Relaxed crystal structures

CdZn3S4 (Pmn21), relaxed in r2SCAN:
{"group": "Pmn2_1", "cell": {"a": 7.785, "b": 6.737, "c": 6.376}, "sites": [["Cd", "2a", 0, 0.8353, 0], ["Zn", "2a", 0, 0.1741, 0.4993], ["Zn", "4b", 0.251, 0.3356, -0.0023], ["S", "2a", 0, 0.8393, 0.3985], ["S", "2a", 0, 0.1894, 0.8658], ["S", "4b", 0.2366, 0.3422, 0.3644]]}

CdPd3S4 (Pm-3n), relaxed in r2SCAN:
{"group": "Pm-3n", "cell": {"a": 6.634}, "sites": [["Cd", "2a", 0, 0, 0], ["Pd", "6d", 0.25, 0.5, 0], ["S", "8e", 0.25, 0.25, 0.25]]}

YPd3S4 (Pm-3n), no spin, relaxed in r2SCAN:
{"group": "Pm-3n", "cell": {"a": 6.672}, "sites": [["Y", "2a", 0, 0, 0], ["Pd", "6d", 0.25, 0.5, 0], ["S", "8e", 0.25, 0.25, 0.25]]}

HgPd3S4 (Pm-3n), relaxed in r2SCAN:
{"group": "Pm-3n", "cell": {"a": 6.65}, "sites": [["Hg", "2a", 0, 0, 0], ["Pd", "6d", 0.25, 0.5, 0], ["S", "8e", 0.25, 0.25, 0.25]]}

Zn3NiS4 (Pm-3m), relaxed in r2SCAN:
{"group": "Pm-3m", "cell": {"a": 5.006}, "sites": [["Ni", "1a", 0, 0, 0], ["Zn", "3c", 0, 0.5, 0.5], ["S", "1b", 0.5, 0.5, 0.5], ["S", "3d", 0.5, 0, 0]]}

Zn3PtS4 (Pm-3m), relaxed in r2SCAN:
{"group": "Pm-3m", "cell": {"a": 5.043}, "sites": [["Pt", "1a", 0, 0, 0], ["Zn", "3c", 0, 0.5, 0.5], ["S", "1b", 0.5, 0.5, 0.5], ["S", "3d", 0.5, 0, 0]]}
